Computed properties of HfZr7Pt2Cu2 (Cm)

This crystal was derived from Hf4PtCu (Cmmm; itself a constructed crystal) by replacing 87.5% of the Hf by Zr in an ordered pattern.

How was it computed?
The geometry is from r2SCAN (VASP, 500 eV cutoff) under symmetry constraints. Single-point runs followed with GAM (VASP). Values from PBEsol (VASP) and the machine-learned potential MACE-MPA-0 follow a separate relaxation.

Computing times, on virtual CPUs of a shared Intel Xeon server
Method | k-points | One run
r2SCAN (VASP) | 6×5×5 | not given
r2SCAN (GPAW) | 6×5×5 | 11 min on 8 CPUs
PBEsol (VASP) | 6×5×5 | not given
GAM (VASP) | 6×5×5 | not given
MACE-MPA-0 | n/a | under 1 s on 1 CPU
One run is the wall time to compute the 12-atom cell from scratch, at fixed geometry with those k-points, plus any analysis of its bands, orbitals and charges, which differs between methods.

GAM is a nonseparable gradient functional of the Minnesota family, made for molecules, including those with transition metals. The density of states is a broadened average over interpolated bands, and can be 20% or more from the value at the Fermi level itself.

Where are the atoms?
The crystal is monoclinic (Cm). Its primitive cell in extended XYZ format, in Å:
12
Lattice="2.305 -5.5214 0 4.6157 0.0027 4.6209 -4.6157 -0.0027 4.6209" pbc="T T T"
Cu 2.23 -0.015 2.31
Cu 0.067 -5.472 2.31
Zr -2.309 -1.716 4.618
Zr 2.306 -1.713 4.624
Zr 0 -3.83 4.632
Zr 4.616 -3.827 4.61
Zr 2.292 -3.841 6.931
Zr 0.004 -1.704 6.931
Zr -0.009 -1.764 2.31
Hf 2.32 -3.782 2.31
Pt 2.309 -5.493 0.104
Pt 2.309 -5.493 4.517

What does the calculation predict?
Property | r2SCAN | PBEsol | MACE-MPA-0 | GAM
Formation energy (eV/atom) | −0.465 | −0.435 | −0.447 | n/a
Volume per atom (Å³) | 19.63 | 19.04 | 19.69 | n/a
Bulk modulus (GPa) | n/a | n/a | 142 | n/a
Density of states within 0.4 eV of E_F (states/eV per atom) | 0.71 | 0.75 | n/a | 0.77

It has no band gap in r2SCAN.

What is known of its stability?
At 0 K, MACE-MPA-0 finds no imaginary vibration at the zone centre.